Relaxed structures: Pm-3m MgAg(110) on P-3m1 MgCl2(0001)

4 cells of MgAg(110) on 5 of MgCl2(0001), with [001] along [1-100]; the film is strained by −2.8% and −4.7% in the plane and +2.7% along its normal. The learned potential PET-MAD placed the film on the substrate, for up to three pairs of terminations. DFT then relaxed up to 6 Å on each side of the interface, with the rest of the substrate held and the rest of the film rigid, and the same atoms of each slab alone.

The interface (20 Ag, 40 Cl and 40 Mg atoms), relaxed in r2SCAN+rVV10:
100
Lattice="0 6.261 0 -9.0369 -3.1305 0 0 0 48" pbc="T T F"
Cl -7.233 -2.091 7.452
Cl -5.426 1.04 7.452
Cl -1.811 1.04 7.452
Cl -3.618 4.17 7.452
Cl -0.004 4.17 7.452
Mg -7.236 -0.005 8.83
Mg -3.621 -0.005 8.83
Mg -5.429 3.126 8.83
Mg -1.814 3.126 8.83
Mg -0.006 6.256 8.83
Cl -5.427 -1.048 10.195
Cl -7.234 2.082 10.195
Cl -3.62 2.082 10.195
Cl -0.005 2.082 10.195
Cl -1.812 5.213 10.195
Cl -7.229 -2.087 13.288
Cl -5.422 1.044 13.288
Cl -1.807 1.043 13.288
Cl -3.615 4.174 13.288
Cl 0 4.174 13.288
Mg -7.229 0 14.654
Mg -3.615 0 14.654
Mg 0 0 14.654
Mg -5.422 3.13 14.654
Mg -1.807 3.131 14.654
Cl -5.422 -1.044 16.02
Cl -7.229 2.087 16.02
Cl -3.615 2.087 16.02
Cl 0 2.087 16.02
Cl -1.807 5.218 16.02
Cl -7.229 -2.087 19.133
Cl -5.422 1.044 19.133
Cl -1.807 1.043 19.133
Cl -3.615 4.174 19.133
Cl 0 4.174 19.133
Mg -7.229 0 20.499
Mg -3.615 0 20.499
Mg 0 0 20.499
Mg -5.422 3.13 20.499
Mg -1.807 3.131 20.499
Cl -5.422 -1.044 21.865
Cl -7.229 2.087 21.865
Cl -3.615 2.087 21.865
Cl 0 2.087 21.865
Cl -1.807 5.218 21.865
Cl -7.225 -2.072 24.84
Cl -9.034 1.041 24.835
Cl -5.417 1.042 24.834
Cl -1.803 1.054 24.834
Cl -3.61 4.182 24.834
Mg -7.225 0.011 26.215
Mg -3.607 0.007 26.199
Mg -9.032 3.131 26.191
Mg -5.419 3.132 26.192
Mg -1.807 3.138 26.201
Cl -5.41 -1.041 27.575
Cl -7.226 2.096 27.557
Cl -3.62 2.092 27.561
Cl -0.002 2.089 27.576
Cl -1.794 5.224 27.559
Mg -4.929 -1.071 30.937
Mg -0.408 2.06 30.934
Mg -4.925 2.059 30.974
Mg -0.412 5.19 30.975
Ag -7.187 0.494 31.189
Ag -2.668 0.494 31.205
Ag -7.187 3.624 31.193
Ag -2.669 3.625 31.204
Ag -4.927 0.491 33.416
Ag -0.409 0.498 33.416
Ag -4.928 3.628 33.416
Ag -0.408 3.621 33.416
Mg -7.186 -1.071 33.477
Mg -7.187 2.059 33.482
Mg -2.67 2.06 33.487
Mg -2.667 5.19 33.487
Mg -4.927 -1.071 35.856
Ag -7.186 0.494 35.856
Ag -2.668 0.494 35.856
Mg -4.927 2.059 35.856
Mg -0.409 2.059 35.856
Ag -7.186 3.625 35.856
Ag -2.668 3.625 35.856
Mg -0.409 5.19 35.856
Mg -7.184 -1.071 38.167
Mg -7.184 2.06 38.167
Mg -2.665 2.06 38.167
Mg -2.665 5.19 38.167
Ag -4.927 0.494 38.292
Ag -0.409 0.494 38.292
Ag -4.927 3.625 38.292
Ag -0.409 3.625 38.292
Ag -7.19 0.493 40.454
Ag -2.671 0.493 40.454
Ag -7.19 3.624 40.454
Ag -2.671 3.624 40.454
Mg -4.931 -1.07 40.761
Mg -4.931 2.06 40.761
Mg -0.413 2.06 40.761
Mg -0.413 5.191 40.761

The strained slab of Pm-3m MgAg(110) alone (20 Ag and 20 Mg atoms), relaxed in r2SCAN+rVV10:
40
Lattice="0 6.261 0 -9.0369 -3.1305 0 0 0 23.04" pbc="T T F"
Mg -4.931 -1.071 6.595
Mg -4.932 2.06 6.595
Mg -0.413 2.06 6.594
Mg -0.413 5.191 6.595
Ag -7.191 0.494 6.886
Ag -2.673 0.495 6.886
Ag -7.191 3.626 6.886
Ag -2.673 3.625 6.886
Ag -4.929 0.495 9.069
Ag -0.411 0.495 9.069
Ag -4.929 3.625 9.069
Ag -0.411 3.625 9.069
Mg -7.189 -1.07 9.164
Mg -7.189 2.06 9.163
Mg -2.67 2.06 9.164
Mg -2.67 5.191 9.164
Mg -4.929 -1.07 11.523
Ag -7.188 0.495 11.523
Ag -2.67 0.495 11.523
Mg -4.929 2.06 11.523
Mg -0.41 2.06 11.523
Ag -7.188 3.625 11.523
Ag -2.67 3.625 11.523
Mg -0.41 5.191 11.523
Mg -7.185 -1.07 13.834
Mg -7.185 2.06 13.834
Mg -2.667 2.06 13.834
Mg -2.667 5.191 13.834
Ag -4.929 0.495 13.959
Ag -0.411 0.495 13.959
Ag -4.929 3.625 13.959
Ag -0.411 3.625 13.959
Ag -7.191 0.494 16.121
Ag -2.673 0.494 16.121
Ag -7.191 3.624 16.121
Ag -2.673 3.624 16.121
Mg -4.933 -1.07 16.427
Mg -4.933 2.061 16.427
Mg -0.414 2.061 16.427
Mg -0.414 5.191 16.427
